Relaxed surfaces of Co2Ni6Cu2H5 (R-3m)

Miller indices refer to the conventional cell with roughly a = 2.5 Å, c = 63.3 Å. A slab's termination, or an adsorbate's site, needn't be the most stable one. Unless it was free, the lattice is the bulk crystal's, which may come from another functional.

A (0001) slab (8 Co, 8 Cu, 20 H and 24 Ni atoms, net moment 0.3 μB), relaxed in r2SCAN with the first 46 atoms held:
60
Lattice="2.5419 0 0 0 4.4028 0 0 0 56.3529" pbc="T T F"
H 0 0 11.384
H 1.271 2.201 11.384
Ni 1.271 0.734 12.502
Ni 0 2.935 12.502
H 0 1.468 13.525
H 1.271 3.669 13.525
Ni 0 0 14.681
Ni 1.271 2.201 14.681
Co 0 1.468 16.665
Co 1.271 3.669 16.665
Cu 1.271 0.734 18.746
Cu 0 2.935 18.746
Cu 0 0 20.815
Cu 1.271 2.201 20.815
Co 0 1.468 22.896
Co 1.271 3.669 22.896
Ni 1.271 0.734 24.88
Ni 0 2.935 24.88
H 0 1.468 26.036
H 1.271 3.669 26.036
Ni 0 0 27.059
Ni 1.271 2.201 27.059
H 1.271 0.734 28.176
H 0 2.935 28.176
Ni 0 1.468 29.244
Ni 1.271 3.669 29.244
H 0 0 30.334
H 1.271 2.201 30.334
Ni 1.271 0.734 31.423
Ni 0 2.935 31.423
H 0 1.468 32.491
H 1.271 3.669 32.491
Ni 0 0 33.608
Ni 1.271 2.201 33.608
H 1.271 0.734 34.632
H 0 2.935 34.632
Ni 0 1.468 35.787
Ni 1.271 3.669 35.787
Co 1.271 0.734 37.771
Co 0 2.935 37.771
Cu 0 0 39.852
Cu 1.271 2.201 39.852
Cu 0 1.468 41.922
Cu 1.271 3.669 41.922
Co 1.271 0.734 44.003
Co 0 2.935 44.003
H 0 1.478 7.292
Ni 1.271 2.198 8.137
Ni 0 0.024 8.187
H 0 2.966 9.079
H 1.271 0.72 9.175
Ni 0 1.469 10.348
Ni 1.271 3.669 10.316
Ni 1.271 2.207 45.991
Ni 0 4.4 45.96
H 1.271 0.757 47.225
H 0 2.902 47.355
Ni 0 1.438 48.137
Ni 1.271 3.678 48.203
H 0 4.402 49.051

A (0001) slab (4 Co, 4 Cu, 10 H and 12 Ni atoms, net moment 0.3 μB), relaxed in r2SCAN with the first 23 atoms held:
30
Lattice="2.5419 0 0 -1.271 2.2014 0 0 0 55.1974" pbc="T T F"
H 1.271 0.734 11.368
Ni 0 1.468 12.457
H 0 0 13.525
Ni 1.271 0.734 14.643
H 0 1.468 15.666
Ni 0 0 16.821
Co 0 1.468 18.805
Cu 1.271 0.734 20.886
Cu 0 0 22.956
Co 0 1.468 25.037
Ni 1.271 0.734 27.021
H 0 1.468 28.176
Ni 0 0 29.199
H 1.271 0.734 30.317
Ni 0 1.468 31.385
H 0 0 32.474
Ni 1.271 0.734 33.564
H 0 1.468 34.632
Ni 0 0 35.749
H 1.271 0.734 36.772
Ni 0 1.468 37.928
Co 1.271 0.734 39.912
Cu 0 0 41.993
H 0 0 7.254
Ni 1.271 0.734 8.076
H 0 1.468 9.171
Ni 0 0 10.287
Cu 0 1.468 44.06
Co 1.271 0.734 46.144
Ni 0 0 48.088
